Relaxed structures: F-43m GaAs(110) on P-1 Te3SeO8(001)

4 cells of GaAs(110) on 3 of Te3SeO8(001), with [1-12] along [1-10]; the film is strained by +4.5% and −1.0% in the plane and −0.9% along its normal. The learned potential PET-MAD placed the film on the substrate, for up to three pairs of terminations. DFT then relaxed up to 6 Å on each side of the interface, with the rest of the substrate held and the rest of the film rigid, and the same atoms of each slab alone.

The strained slab of F-43m GaAs(110) alone (48 As and 48 Ga atoms), relaxed in r2SCAN+rVV10:
96
Lattice="-2.4453 6.4616 0 -12.0144 -6.4616 0 0 0 35.84" pbc="T T F"
As -10.963 -0.541 6.835
As -3.734 -0.541 6.835
As -8.571 2.69 6.835
As -1.341 2.69 6.835
Ga -13.125 -1.459 7.502
Ga -5.896 -1.46 7.501
Ga -10.733 1.772 7.501
Ga -3.504 1.772 7.501
Ga -12.249 -4.445 8.941
Ga -9.856 -1.214 8.94
Ga -2.627 -1.214 8.941
Ga -7.464 2.017 8.94
As -9.872 -3.661 9.024
As -7.48 -0.43 9.024
As -5.087 2.801 9.024
As -2.695 6.032 9.024
Ga -8.609 -4.456 11.006
Ga -13.446 -1.225 11.006
Ga -6.217 -1.225 11.006
As -11.058 -0.449 10.975
As -3.828 -0.449 10.975
Ga -3.824 2.006 11.006
As -8.666 2.782 10.975
As -1.436 2.782 10.975
Ga -12.232 -4.45 12.969
As -9.849 -3.664 12.97
Ga -9.84 -1.219 12.969
Ga -2.61 -1.219 12.969
As -7.456 -0.433 12.97
Ga -7.448 2.012 12.969
As -5.064 2.798 12.97
As -2.672 6.029 12.97
Ga -8.618 -4.45 14.95
Ga -13.455 -1.219 14.95
Ga -6.225 -1.219 14.95
As -11.071 -0.433 14.95
As -3.841 -0.433 14.95
Ga -3.833 2.012 14.95
As -8.679 2.798 14.95
As -1.449 2.798 14.95
Ga -12.232 -4.45 16.93
As -9.849 -3.664 16.93
Ga -9.84 -1.219 16.93
Ga -2.61 -1.219 16.93
As -7.456 -0.433 16.93
Ga -7.448 2.012 16.93
As -5.064 2.798 16.93
As -2.672 6.029 16.93
Ga -8.618 -4.45 18.91
Ga -13.455 -1.219 18.91
Ga -6.225 -1.219 18.91
As -11.071 -0.433 18.91
As -3.841 -0.433 18.91
Ga -3.833 2.012 18.91
As -8.679 2.798 18.91
As -1.449 2.798 18.91
Ga -12.232 -4.45 20.89
As -9.849 -3.664 20.89
Ga -9.84 -1.219 20.89
Ga -2.61 -1.219 20.89
As -7.456 -0.433 20.89
Ga -7.448 2.012 20.89
As -5.064 2.798 20.89
As -2.672 6.029 20.89
Ga -8.618 -4.45 22.87
Ga -13.455 -1.219 22.87
Ga -6.225 -1.219 22.87
As -11.071 -0.433 22.871
As -3.841 -0.433 22.871
Ga -3.833 2.012 22.87
As -8.679 2.798 22.871
As -1.449 2.798 22.871
Ga -12.219 -4.459 24.835
Ga -9.826 -1.229 24.835
Ga -2.597 -1.228 24.835
Ga -7.434 2.002 24.835
As -9.83 -3.68 24.86
As -7.438 -0.449 24.86
As -5.045 2.781 24.86
As -2.653 6.012 24.86
As -11.089 -0.435 26.82
As -3.859 -0.435 26.82
As -8.697 2.795 26.82
As -1.467 2.795 26.82
Ga -8.632 -4.454 26.901
Ga -13.469 -1.224 26.901
Ga -6.239 -1.224 26.901
Ga -3.847 2.007 26.901
Ga -11.902 -4.695 28.353
Ga -9.509 -1.464 28.353
Ga -7.117 1.767 28.353
Ga -4.725 4.997 28.353
As -9.738 -3.781 29.014
As -7.346 -0.55 29.014
As -4.953 2.681 29.014
As -2.561 5.911 29.014
